Relaxed structures from a DFT study of C on O's site next to a vacancy of O in Al2O3 (R-3c)

They can include metastable forms, forms that only their symmetry keeps from distorting, and reference structures, such as a clean host or a free molecule. Many lattices were held, and may come from another functional. Learned potentials proposed many of the starting structures, and made any amorphous part.

A supercell with the defect (76 Al, 1 C and 112 O atoms, charge +1, net moment 1 μB), relaxed in HSE06:
189
Lattice="4.7596 10.9917 -4.3321 7.1393 -9.6178 -4.3321 -11.8989 -1.374 -4.3321" pbc="T T T"
Al 0.002 0.005 -11.14
Al 0 -2.754 -10.588
Al -2.374 1.376 -10.582
Al 2.416 1.386 -10.621
O -3.11 -5.403 -9.751
O -3.137 -2.929 -9.788
O 4.058 -1.261 -9.758
O 1.526 -0.03 -9.809
O 4.044 1.263 -9.754
O -3.111 5.382 -9.752
O -0.936 -4.11 -9.731
O 1.645 -2.847 -9.746
O -0.744 -1.231 -9.68
O -3.238 0.002 -9.677
O 6.225 0.004 -9.746
O -0.716 1.229 -9.692
O 1.653 2.836 -9.746
O -3.102 2.86 -9.746
O -0.923 4.113 -9.746
Al -2.46 -1.502 -9.02
Al -4.766 -5.504 -8.91
Al -0.008 -5.496 -8.898
Al 2.45 -1.41 -8.916
Al 7.141 -1.377 -8.921
Al 4.765 2.748 -8.903
Al -4.759 2.758 -8.904
Al 0.004 2.763 -8.898
Al -2.387 6.869 -8.915
Al 0.237 0.018 -8.571
Al -4.757 -8.243 -8.432
Al -2.39 -4.162 -8.436
Al 2.369 -4.126 -8.419
Al -4.736 0.013 -8.394
Al 4.774 0.009 -8.433
Al 9.514 -0.003 -8.436
Al -2.39 4.137 -8.436
Al 2.389 4.102 -8.423
Al -4.755 8.246 -8.435
O -3.835 -9.615 -7.584
O -6.399 -8.37 -7.564
O -1.647 -8.352 -7.587
O -4.031 -6.764 -7.58
O 0.722 -6.746 -7.576
O -6.217 -5.504 -7.588
O -1.463 -5.487 -7.572
O 3.294 -5.473 -7.556
O -4.029 -4.243 -7.592
O 0.718 -4.221 -7.582
O 5.492 -4.224 -7.58
O -6.416 -2.642 -7.596
O 3.103 -2.631 -7.583
O 7.864 -2.64 -7.597
O -1.647 -2.545 -7.601
O -3.811 -1.419 -7.65
O 5.68 -1.375 -7.588
O 10.439 -1.364 -7.562
O 0.92 -1.347 -7.595
O -6.393 -0.115 -7.577
O 3.115 -0.114 -7.594
O 7.876 -0.11 -7.568
O -4.029 1.536 -7.586
O 0.734 1.459 -7.591
O 5.49 1.486 -7.579
O 10.247 1.479 -7.57
O -1.453 2.75 -7.586
O 3.308 2.739 -7.581
O 8.07 2.736 -7.56
O -6.225 2.756 -7.577
O -4.039 4.032 -7.586
O 0.733 3.994 -7.576
O 5.491 4.007 -7.572
O -6.417 5.616 -7.576
O -1.653 5.603 -7.582
O 3.112 5.595 -7.58
O -3.839 6.878 -7.586
O 0.924 6.851 -7.571
O -6.419 8.131 -7.577
O -1.65 8.124 -7.588
O -4.019 9.735 -7.598
Al -4.791 -2.773 -6.751
Al 9.511 -2.768 -6.761
Al -2.364 9.617 -6.752
Al -7.142 -6.873 -6.744
Al -2.382 -6.874 -6.736
Al 2.37 -6.857 -6.722
Al 4.755 -2.75 -6.737
Al 0.027 -2.736 -6.739
Al -7.136 1.37 -6.736
Al 2.404 1.369 -6.725
Al 7.126 1.369 -6.737
Al -4.757 5.513 -6.741
Al -0.002 5.496 -6.735
Al 4.764 5.494 -6.737
Al -2.437 1.602 -6.605
Al 2.382 -9.61 -6.259
Al -4.761 -5.51 -6.258
Al -0.003 -5.494 -6.251
Al -7.142 -1.378 -6.258
Al 7.108 -1.389 -6.287
Al -9.518 2.735 -6.258
Al 4.771 2.75 -6.251
Al -2.369 6.87 -6.271
Al 2.378 6.868 -6.251
Al 7.138 6.872 -6.26
Al 4.754 -5.498 -6.245
Al -2.421 -1.562 -6.173
Al 2.392 -1.364 -6.248
Al -4.806 2.781 -6.248
Al 0.041 2.777 -6.239
C -3.022 0.098 -5.569
O 4.034 -9.731 -5.411
O 1.652 -8.129 -5.401
O 6.408 -8.136 -5.413
O -0.924 -6.874 -5.414
O 3.836 -6.865 -5.393
O -3.113 -5.641 -5.409
O 1.644 -5.606 -5.408
O 6.409 -5.613 -5.413
O -5.508 -4.036 -5.426
O -0.74 -4.004 -5.426
O 4.029 -4.007 -5.413
O -3.337 -2.873 -5.414
O -8.068 -2.751 -5.424
O 6.212 -2.755 -5.422
O 1.466 -2.747 -5.427
O -10.251 -1.488 -5.416
O -5.495 -1.523 -5.426
O -0.702 -1.493 -5.448
O 4.038 -1.482 -5.421
O -7.863 0.112 -5.422
O 1.656 0.117 -5.418
O 6.431 0.114 -5.424
O -10.443 1.368 -5.417
O -5.691 1.386 -5.41
O -0.864 1.447 -5.41
O 3.851 1.371 -5.414
O -7.872 2.641 -5.411
O 1.68 2.639 -5.421
O 6.432 2.628 -5.411
O -3.148 2.77 -5.389
O 4.041 4.234 -5.413
O -5.508 4.259 -5.41
O -0.725 4.25 -5.414
O -3.311 5.529 -5.407
O 1.465 5.489 -5.414
O 6.216 5.5 -5.415
O -0.725 6.759 -5.423
O 4.029 6.759 -5.413
O 1.657 8.354 -5.411
O 6.407 8.357 -5.416
O 3.836 9.618 -5.417
Al 4.758 -8.245 -4.573
Al 2.378 -4.124 -4.573
Al -9.511 -0.001 -4.591
Al -4.741 -0.022 -4.582
Al -0.016 0.021 -4.587
Al 4.776 0.002 -4.574
Al 2.393 4.121 -4.57
Al 4.759 8.244 -4.579
Al -2.376 -4.176 -4.549
Al -2.376 4.182 -4.548
Al 2.381 -6.875 -4.08
Al -4.764 -2.771 -4.091
Al 4.753 -2.755 -4.096
Al 0.003 -2.747 -4.093
Al -7.127 1.376 -4.093
Al -2.417 1.405 -4.063
Al 2.384 1.371 -4.084
Al 0.009 5.494 -4.096
Al 4.762 5.5 -4.092
O 0.919 -4.121 -3.253
O -1.655 -2.863 -3.26
O 3.104 -2.861 -3.253
O 0.724 -1.259 -3.257
O -6.209 -0.003 -3.256
O -1.462 0.008 -3.263
O 3.308 0 -3.251
O 0.926 4.117 -3.252
O 3.113 5.382 -3.251
O 3.107 -5.386 -3.246
O -4.038 -1.284 -3.237
O -4.044 1.28 -3.21
O 0.732 1.263 -3.246
O -1.661 2.875 -3.239
O 3.114 2.858 -3.247
Al -2.383 -1.374 -2.419
Al 2.377 -1.373 -2.415
Al -0.003 2.747 -2.412
Al 0 0 -1.935
